Relaxed structures: Im-3m Nb(100) on I-42d CuGaS2(103)

9 cells of Nb(100) on 2 of CuGaS2(103), with [001] along [3-1-1]; the film is strained by +4.6% and −1.1% in the plane and −1.8% along its normal. The learned potential PET-MAD placed the film on the substrate, for up to three pairs of terminations. DFT then relaxed up to 6 Å on each side of the interface, with the rest of the substrate held and the rest of the film rigid, and the same atoms of each slab alone.

The interface (Cu32Ga32Nb63S64), relaxed in r2SCAN+rVV10:
191
Lattice="2.6528 9.5236 0 -10.611 0 0 0 0 48" pbc="T T F"
S -6.935 8.848 7.309
S -1.63 8.848 7.309
Cu -8.079 0.661 7.935
Cu -2.773 0.661 7.935
S -6.723 5.256 7.926
S -1.418 5.256 7.926
Cu -5.733 7.234 8.329
Cu -0.427 7.234 8.329
Ga -5.716 3.707 9.012
Ga -0.41 3.707 9.012
S -6.577 1.616 9.095
S -1.271 1.616 9.095
Ga -7.889 9.225 9.285
Ga -2.584 9.225 9.285
S -3.973 7.414 9.716
S 1.332 7.414 9.716
Cu -7.764 5.596 9.922
Cu -2.459 5.596 9.922
S -9.286 3.845 10.453
S -3.98 3.845 10.453
Cu -8.031 1.969 10.854
Cu -2.725 1.969 10.854
S -9.305 0.111 11.201
S -4 0.111 11.201
Ga -5.286 7.828 11.538
Ga 0.02 7.828 11.538
S -6.65 6.007 11.901
S -1.345 6.007 11.901
Ga -5.303 4.203 12.306
Ga 0.003 4.203 12.306
S -6.632 2.358 12.649
S -1.326 2.358 12.649
Cu -5.306 0.533 13.014
Cu 0 0.533 13.014
S -3.977 8.23 13.379
S 1.329 8.23 13.379
Cu -7.958 6.403 13.743
Cu -2.653 6.403 13.743
S -9.285 4.579 14.109
S -3.979 4.579 14.109
Ga -7.958 2.75 14.471
Ga -2.653 2.75 14.471
S -9.287 0.923 14.836
S -3.982 0.923 14.836
Ga -5.306 8.62 15.2
Ga 0 8.62 15.2
S -6.632 6.791 15.563
S -1.326 6.791 15.563
Cu -5.305 4.967 15.929
Cu 0 4.967 15.929
S -6.629 3.14 16.293
S -1.324 3.14 16.293
Cu -5.306 1.313 16.657
Cu 0 1.313 16.657
S -3.979 9.012 17.023
S 1.326 9.012 17.023
Ga -7.958 7.183 17.386
Ga -2.653 7.183 17.386
S -3.982 5.357 17.75
S 1.324 5.357 17.75
Ga -7.958 3.53 18.114
Ga -2.653 3.53 18.114
S -9.285 1.701 18.477
S -3.979 1.701 18.477
Cu -5.306 9.4 18.843
Cu 0 9.4 18.843
S -6.629 7.573 19.207
S -1.324 7.573 19.207
Cu -5.306 5.747 19.571
Cu 0 5.747 19.571
S -6.632 3.922 19.937
S -1.326 3.922 19.937
Ga -5.306 2.093 20.3
Ga 0 2.093 20.3
S -6.634 0.267 20.664
S -1.329 0.267 20.664
Ga -7.958 7.963 21.029
Ga -2.653 7.963 21.029
S -3.979 6.135 21.391
S 1.326 6.135 21.391
Cu -7.958 4.31 21.757
Cu -2.653 4.31 21.757
S -9.282 2.483 22.121
S -3.977 2.483 22.121
Cu -7.958 0.657 22.486
Cu -2.653 0.657 22.486
S -6.632 8.356 22.851
S -1.326 8.356 22.851
Ga -5.306 6.527 23.214
Ga 0 6.527 23.214
S -6.634 4.7 23.578
S -1.329 4.7 23.578
Ga -5.306 2.873 23.943
Ga 0 2.873 23.943
S -6.632 1.045 24.306
S -1.326 1.045 24.306
Cu -7.984 8.722 24.652
Cu -2.671 8.745 24.682
S -3.915 6.861 24.947
S 1.373 6.855 25.004
Cu -2.648 5.024 25.429
Cu -7.699 5.183 25.578
S -9.211 3.352 25.731
S -4.006 3.228 25.821
Ga -8.043 1.417 26.114
Ga -2.686 1.382 26.111
S -6.643 9.095 26.427
S -1.288 9.039 26.475
Ga -0.031 7.125 26.753
Ga -4.809 7.566 27.01
Cu -0.314 3.586 27.124
S -6.325 5.716 27.327
Cu -5.625 3.612 27.372
S -1.442 5.479 27.367
Cu -3.181 9.198 27.642
S -1.294 1.718 27.884
S -6.802 1.809 27.978
Cu -7.856 9.411 28.357
S 1.342 7.484 28.522
Ga -7.106 7.083 29.064
Ga -1.342 5.322 29.775
Ga -6.446 0.09 29.874
Ga -2.179 2.55 29.87
S -8.647 4.485 30.129
S -9.637 1.177 30.185
S -5.417 3.305 30.218
S -4.534 6.506 30.268
S -0.517 8.748 30.351
Nb 0.785 6.598 30.928
Nb -7.567 2.302 30.994
Nb -5.914 8.557 31.005
Nb -4.314 1.27 31.108
Nb -2.511 7.581 31.095
Nb -1.08 0.211 31.171
Nb 0.002 3.36 31.152
Nb -3.463 4.46 31.18
Nb -6.572 5.362 31.169
Nb -6.36 0.187 32.72
Nb -2.217 2.318 32.737
Nb -1.319 5.506 32.718
Nb -7.859 7.589 32.694
Nb -9.595 1.227 32.789
Nb -5.471 3.333 32.826
Nb -8.69 4.445 32.764
Nb -4.588 6.563 32.836
Nb -0.458 8.649 32.862
Nb -1.05 0.22 34.373
Nb -4.295 1.264 34.401
Nb -7.538 2.297 34.381
Nb -0.153 3.386 34.371
Nb -3.381 4.433 34.408
Nb -6.647 5.489 34.382
Nb 0.715 6.545 34.382
Nb -2.522 7.614 34.391
Nb -5.773 8.67 34.368
Nb -6.354 0.212 35.995
Nb -9.597 1.27 35.995
Nb -2.228 2.329 35.995
Nb -5.47 3.387 35.995
Nb -8.712 4.445 35.995
Nb -1.344 5.503 35.995
Nb -4.586 6.561 35.995
Nb -7.828 7.619 35.995
Nb -0.459 8.678 35.995
Nb -1.047 0.213 37.628
Nb -4.289 1.271 37.628
Nb -7.532 2.329 37.628
Nb -0.163 3.387 37.628
Nb -3.405 4.445 37.628
Nb -6.647 5.504 37.628
Nb 0.721 6.562 37.628
Nb -2.521 7.62 37.628
Nb -5.763 8.678 37.628
Nb -6.356 0.209 39.272
Nb -9.599 1.267 39.272
Nb -2.23 2.325 39.272
Nb -5.472 3.383 39.272
Nb -8.714 4.442 39.272
Nb -1.346 5.5 39.272
Nb -4.588 6.558 39.272
Nb -7.83 7.616 39.272
Nb -0.461 8.674 39.272
Nb -1.052 0.203 40.697
Nb -4.294 1.262 40.697
Nb -7.536 2.32 40.697
Nb -0.167 3.378 40.697
Nb -3.41 4.436 40.697
Nb -6.652 5.494 40.697
Nb 0.717 6.553 40.697
Nb -2.525 7.611 40.697
Nb -5.768 8.669 40.697

The strained slab of Im-3m Nb(100) alone (Nb63), relaxed in r2SCAN+rVV10:
63
Lattice="2.6528 9.5236 0 -10.611 0 0 0 0 23.04" pbc="T T F"
Nb -1.066 0.208 6.854
Nb -4.308 1.264 6.854
Nb -7.553 2.325 6.855
Nb -0.181 3.381 6.855
Nb -3.424 4.441 6.855
Nb -6.668 5.499 6.855
Nb 0.702 6.556 6.854
Nb -2.541 7.615 6.854
Nb -5.783 8.673 6.854
Nb -6.37 0.213 8.245
Nb -9.612 1.271 8.246
Nb -2.243 2.329 8.245
Nb -5.485 3.388 8.244
Nb -8.728 4.446 8.246
Nb -1.358 5.504 8.246
Nb -4.601 6.563 8.244
Nb -7.843 7.62 8.247
Nb -0.474 8.678 8.245
Nb -1.062 0.217 9.896
Nb -4.304 1.275 9.894
Nb -7.547 2.334 9.894
Nb -0.178 3.392 9.895
Nb -3.421 4.45 9.894
Nb -6.661 5.508 9.895
Nb 0.706 6.566 9.896
Nb -2.536 7.625 9.895
Nb -5.778 8.682 9.895
Nb -6.367 0.22 11.518
Nb -9.609 1.279 11.518
Nb -2.24 2.337 11.518
Nb -5.483 3.395 11.518
Nb -8.725 4.453 11.518
Nb -1.356 5.511 11.518
Nb -4.598 6.569 11.518
Nb -7.841 7.628 11.518
Nb -0.472 8.686 11.518
Nb -1.06 0.221 13.152
Nb -4.302 1.279 13.152
Nb -7.544 2.337 13.152
Nb -0.175 3.396 13.152
Nb -3.418 4.454 13.152
Nb -6.66 5.512 13.152
Nb 0.709 6.57 13.152
Nb -2.534 7.628 13.152
Nb -5.776 8.686 13.152
Nb -6.369 0.217 14.796
Nb -9.611 1.275 14.796
Nb -2.242 2.334 14.796
Nb -5.485 3.392 14.796
Nb -8.727 4.45 14.796
Nb -1.358 5.508 14.796
Nb -4.6 6.566 14.796
Nb -7.843 7.625 14.796
Nb -0.474 8.683 14.796
Nb -1.064 0.212 16.221
Nb -4.307 1.27 16.221
Nb -7.549 2.328 16.221
Nb -0.18 3.386 16.221
Nb -3.422 4.444 16.221
Nb -6.665 5.503 16.221
Nb 0.704 6.561 16.221
Nb -2.538 7.619 16.221
Nb -5.78 8.677 16.221

The interface (Cu32Ga32Nb63S64), relaxed in r2SCAN+rVV10:
191
Lattice="2.6528 9.5236 0 -10.611 0 0 0 0 48" pbc="T T F"
S -6.769 0.803 7.146
S -1.463 0.803 7.146
S -3.984 6.67 7.965
S 1.322 6.67 7.965
Ga -3.12 8.774 8.161
Ga 2.185 8.774 8.161
S -9.267 3.039 8.872
S -3.961 3.039 8.872
Cu -7.781 1.152 9.113
Cu -2.476 1.152 9.113
Ga -8.309 5.022 9.067
Ga -3.004 5.022 9.067
S -6.655 8.917 9.598
S -1.349 8.917 9.598
Cu -5.209 7.101 9.872
Cu 0.097 7.101 9.872
S -6.535 5.278 10.391
S -1.229 5.278 10.391
Ga -5.304 3.321 10.671
Ga 0.002 3.321 10.671
S -6.664 1.549 11.079
S -1.358 1.549 11.079
Ga -7.932 9.28 11.449
Ga -2.627 9.28 11.449
S -3.982 7.458 11.791
S 1.323 7.458 11.791
Cu -7.978 5.607 12.144
Cu -2.672 5.607 12.144
S -9.297 3.783 12.528
S -3.991 3.783 12.528
Cu -7.958 1.97 12.903
Cu -2.653 1.97 12.903
S -9.285 0.145 13.269
S -3.979 0.145 13.269
Ga -5.306 7.84 13.632
Ga 0 7.84 13.632
S -6.634 6.013 13.996
S -1.329 6.013 13.996
Ga -5.306 4.187 14.36
Ga 0 4.187 14.36
S -6.632 2.358 14.723
S -1.326 2.358 14.723
Cu -5.306 0.533 15.089
Cu 0 0.533 15.089
S -3.977 8.23 15.453
S 1.329 8.23 15.453
Cu -7.958 6.403 15.817
Cu -2.653 6.403 15.817
S -9.285 4.579 16.183
S -3.979 4.579 16.183
Ga -7.958 2.75 16.546
Ga -2.653 2.75 16.546
S -9.287 0.923 16.91
S -3.982 0.923 16.91
Ga -5.306 8.62 17.274
Ga 0 8.62 17.274
S -6.632 6.791 17.637
S -1.326 6.791 17.637
Cu -5.305 4.967 18.003
Cu 0 4.967 18.003
S -6.629 3.14 18.367
S -1.324 3.14 18.367
Cu -5.306 1.313 18.731
Cu 0 1.313 18.731
S -3.979 9.012 19.097
S 1.326 9.012 19.097
Ga -7.958 7.183 19.46
Ga -2.653 7.183 19.46
S -3.982 5.357 19.824
S 1.324 5.357 19.824
Ga -7.958 3.53 20.189
Ga -2.653 3.53 20.189
S -9.285 1.701 20.552
S -3.979 1.701 20.552
Cu -5.306 9.4 20.917
Cu 0 9.4 20.917
S -6.629 7.573 21.281
S -1.324 7.573 21.281
Cu -5.306 5.747 21.646
Cu 0 5.747 21.646
S -6.632 3.922 22.011
S -1.326 3.922 22.011
Ga -5.306 2.093 22.374
Ga 0 2.093 22.374
S -6.634 0.267 22.738
S -1.329 0.267 22.738
Ga -7.958 7.963 23.103
Ga -2.653 7.963 23.103
S -3.979 6.135 23.466
S 1.326 6.135 23.466
Cu -7.958 4.31 23.831
Cu -2.653 4.31 23.831
S -9.282 2.483 24.196
S -3.977 2.483 24.196
Cu -7.958 0.657 24.56
Cu -2.653 0.657 24.56
S -1.288 8.349 24.919
S -6.656 8.381 24.926
Ga -5.347 6.554 25.23
Ga 0.07 6.536 25.383
S -6.666 4.727 25.638
S -1.252 4.657 25.595
Ga -5.456 2.819 25.875
Ga 0.079 2.878 26.124
S -1.284 1.035 26.402
S -6.723 1.046 26.467
Cu -8.05 8.651 26.703
S -3.809 6.895 26.841
Cu -2.571 8.875 26.776
Cu -8.252 4.949 27.153
Cu -2.766 4.945 27.248
S 1.284 6.873 27.258
Ga -3.087 1.322 27.734
S -4.208 3.255 27.679
S -9.244 3.195 28.084
S -6.747 8.609 28.564
S -1.033 8.854 28.566
Ga -7.385 1.744 28.686
Ga -4.679 7.532 28.813
S -1.685 4.613 29.219
Ga 0.878 7.055 29.841
Cu 0.388 4.332 29.878
Cu -3.49 5.54 30.049
Cu -8.049 0 30.122
Cu -2.684 8.439 30.055
S -0.838 1.024 30.335
S -4.226 2.141 30.545
S -6.492 6.166 30.555
Nb -7.646 8.373 31.026
Nb -0.34 9.486 31.074
Nb -2.044 3.123 31.157
Nb -9.423 2.113 31.312
Nb -1.243 6.223 31.257
Nb -6.239 1.118 31.435
Nb -5.362 4.16 31.438
Nb -8.506 5.26 31.494
Nb -4.489 7.352 31.515
Nb -0.87 0.968 32.918
Nb -0.005 4.154 32.877
Nb -3.227 5.225 32.935
Nb 0.856 7.36 32.859
Nb -2.357 8.442 32.92
Nb -5.656 9.477 32.936
Nb -7.393 3.103 32.97
Nb -4.087 2.046 33.057
Nb -6.506 6.315 33.113
Nb -9.45 2.039 34.535
Nb -1.176 6.293 34.515
Nb -0.278 9.424 34.52
Nb -6.193 0.979 34.588
Nb -2.039 3.115 34.561
Nb -5.282 4.165 34.623
Nb -8.586 5.219 34.583
Nb -4.394 7.367 34.609
Nb -7.703 8.412 34.566
Nb -0.881 0.986 36.189
Nb -4.123 2.045 36.189
Nb -7.366 3.103 36.189
Nb 0.003 4.161 36.189
Nb -3.239 5.219 36.189
Nb -6.481 6.277 36.189
Nb 0.888 7.335 36.189
Nb -2.355 8.393 36.189
Nb -5.597 9.452 36.189
Nb -6.185 0.987 37.822
Nb -9.427 2.045 37.822
Nb -2.058 3.103 37.822
Nb -5.301 4.161 37.822
Nb -8.543 5.22 37.822
Nb -1.174 6.278 37.822
Nb -4.416 7.336 37.822
Nb -7.659 8.394 37.822
Nb -0.29 9.452 37.822
Nb -0.883 0.983 39.466
Nb -4.125 2.041 39.466
Nb -7.368 3.099 39.466
Nb 0.001 4.158 39.466
Nb -3.241 5.216 39.466
Nb -6.483 6.274 39.466
Nb 0.885 7.332 39.466
Nb -2.357 8.39 39.466
Nb -5.599 9.448 39.466
Nb -6.189 0.978 40.891
Nb -9.432 2.036 40.891
Nb -2.063 3.094 40.891
Nb -5.305 4.152 40.891
Nb -8.547 5.21 40.891
Nb -1.179 6.269 40.891
Nb -4.421 7.327 40.891
Nb -7.663 8.385 40.891
Nb -0.294 9.443 40.891
